Relaxed crystal structures

FeIn2Te4 (P-3m1), relaxed in r2SCAN+rVV10:
{"group": "P-3m1", "cell": {"a": 4.287, "c": 14.332}, "sites": [["Fe", "1b", 0, 0, 0.5], ["In", "2d", "1/3", "2/3", 0.2144], ["Te", "2d", "1/3", "2/3", 0.4048], ["Te", "2d", "1/3", "2/3", 0.8818]]}

NiIn2Te4 (P-3m1), relaxed in r2SCAN:
{"group": "P-3m1", "cell": {"a": 4.248, "c": 14.605}, "sites": [["Ni", "1b", 0, 0, 0.5], ["In", "2d", "1/3", "2/3", 0.223], ["Te", "2d", "1/3", "2/3", 0.4118], ["Te", "2d", "1/3", "2/3", 0.8736]]}

NiIn2Te4 (P-3m1), relaxed in r2SCAN+rVV10:
{"group": "P-3m1", "cell": {"a": 4.211, "c": 14.319}, "sites": [["Ni", "1b", 0, 0, 0.5], ["In", "2d", "1/3", "2/3", 0.2182], ["Te", "2d", "1/3", "2/3", 0.4102], ["Te", "2d", "1/3", "2/3", 0.8813]]}

CoIn2Te4 (P-3m1), relaxed in r2SCAN+rVV10:
{"group": "P-3m1", "cell": {"a": 4.179, "c": 14.284}, "sites": [["Co", "1b", 0, 0, 0.5], ["In", "2d", "1/3", "2/3", 0.2197], ["Te", "2d", "1/3", "2/3", 0.4138], ["Te", "2d", "1/3", "2/3", 0.8814]]}

CoIn2Te4 (P3m1), relaxed in r2SCAN+rVV10:
{"group": "P3m1", "cell": {"a": 4.304, "c": 13.757}, "sites": [["Te", "1a", 0, 0, 0], ["In", "1b", "1/3", "2/3", 0.0971], ["Te", "1b", "1/3", "2/3", 0.2998], ["Co", "1c", "2/3", "1/3", 0.3508], ["Te", "1c", "2/3", "1/3", 0.5316], ["In", "1a", 0, 0, 0.6588], ["Te", "1b", "1/3", "2/3", 0.7701]]}

CoIn2Te4 (P3m1), relaxed in r2SCAN+rVV10:
{"group": "P3m1", "cell": {"a": 4.279, "c": 14.009}, "sites": [["Te", "1a", 0, 0, 0], ["In", "1b", "1/3", "2/3", 0.0965], ["Te", "1b", "1/3", "2/3", 0.2941], ["In", "1c", "2/3", "1/3", 0.4172], ["Te", "1a", 0, 0, 0.5271], ["Co", "1a", 0, 0, 0.7107], ["Te", "1b", "1/3", "2/3", 0.7693]]}

NiIn2Te4 (R-3m), relaxed in r2SCAN+rVV10:
{"group": "R-3m", "cell": {"a": 4.209, "c": 42.969}, "sites": [["Ni", "3a", 0, 0, 0], ["In", "6c", 0, 0, 0.2394], ["Te", "6c", 0, 0, 0.3034], ["Te", "6c", 0, 0, 0.1271]]}

CoIn2Te4 (Cm), relaxed in r2SCAN:
{"group": "Cm", "cell": {"a": 7.534, "b": 13.064, "c": 14.372, "beta": 90.07}, "sites": [["Co", "2a", 0.992, 0, 0], ["Co", "4b", 0.008, 0.3386, -0.0014], ["Te", "2a", 0.9673, 0, 0.1803], ["Te", "4b", 0.0175, 0.3513, 0.1794], ["In", "4b", 0.6666, 0.3317, 0.2428], ["Te", "2a", 0.6579, 0, 0.4167], ["Te", "4b", 0.6987, 0.3511, 0.4396], ["In", "4b", 0.3377, 0.3402, 0.4963], ["Te", "2a", 0.3605, 0, 0.6732], ["Te", "4b", 0.3149, 0.3508, 0.6944], ["In", "4b", 0.6763, 0.3409, 0.7503], ["Te", "2a", 0.6681, 0, 0.9353], ["Te", "4b", 0.6695, 0.3331, 0.9479]]}

FeIn2Te4 (Cm), relaxed in r2SCAN:
{"group": "Cm", "cell": {"a": 7.618, "b": 13.195, "c": 14.422, "beta": 90.08}, "sites": [["Fe", "2a", 0.992, 0, 0], ["Fe", "4b", 0.0071, 0.3391, 0.9988], ["Te", "2a", 0.9721, 0, 0.1831], ["Te", "4b", 0.0142, 0.3488, 0.1826], ["In", "4b", 0.6659, 0.3318, 0.2445], ["Te", "2a", 0.6588, 0, 0.4202], ["Te", "4b", 0.6965, 0.3494, 0.4413], ["In", "4b", 0.3379, 0.3402, 0.4964], ["Te", "2a", 0.3602, 0, 0.6753], ["Te", "4b", 0.3184, 0.3491, 0.6944], ["In", "4b", 0.6774, 0.3407, 0.749], ["Te", "2a", 0.6677, 0, 0.9368], ["Te", "4b", 0.6684, 0.3327, 0.9468]]}

FeIn2Te4 (Pmn21), relaxed in r2SCAN:
{"group": "Pmn2_1", "cell": {"a": 4.372, "b": 17.56, "c": 6.317}, "sites": [["Fe", "2a", 0, 0.0636, 0], ["In", "2a", 0, 0.808, 0.0015], ["In", "2a", 0, 0.568, -0.0081], ["Te", "2a", 0, 0.9437, 0.7418], ["Te", "2a", 0, 0.19, 0.7849], ["Te", "2a", 0, 0.6894, 0.7198], ["Te", "2a", 0, 0.4253, 0.7821]]}

FeIn2Te4 (Cm), relaxed in r2SCAN:
{"group": "Cm", "cell": {"a": 7.627, "b": 13.236, "c": 14.588, "beta": 99.99}, "sites": [["Fe", "2a", 0.01, 0, 0], ["Fe", "4b", 0.9895, 0.3352, -0.0002], ["Te", "2a", 0.022, 0, 0.1812], ["Te", "4b", 0.0658, 0.3489, 0.1835], ["In", "4b", 0.7366, 0.3328, 0.2439], ["Te", "2a", 0.7822, 0, 0.4221], ["Te", "4b", 0.8268, 0.3487, 0.4418], ["In", "4b", 0.4858, 0.3401, 0.4967], ["Te", "2a", 0.5294, 0, 0.6794], ["Te", "4b", 0.5833, 0.3489, 0.6945], ["In", "4b", 0.242, 0.3411, 0.7479], ["Te", "2a", 0.3123, 0, 0.9434], ["Te", "4b", 0.3114, 0.3358, 0.9467]]}

FeIn2Te4 (Cm), relaxed in r2SCAN+rVV10:
{"group": "Cm", "cell": {"a": 7.546, "b": 13.119, "c": 14.449, "beta": 100.2}, "sites": [["Fe", "2a", 0.01, 0, 0], ["Fe", "4b", 0.9873, 0.3354, 1.0002], ["Te", "2a", 0.0173, 0, 0.1817], ["Te", "4b", 0.0677, 0.351, 0.1845], ["In", "4b", 0.7363, 0.3329, 0.2449], ["Te", "2a", 0.7775, 0, 0.4194], ["Te", "4b", 0.8299, 0.3509, 0.4438], ["In", "4b", 0.485, 0.3406, 0.4971], ["Te", "2a", 0.5249, 0, 0.6768], ["Te", "4b", 0.5859, 0.3518, 0.696], ["In", "4b", 0.2409, 0.3409, 0.7474], ["Te", "2a", 0.3101, 0, 0.9396], ["Te", "4b", 0.3096, 0.3363, 0.9472]]}
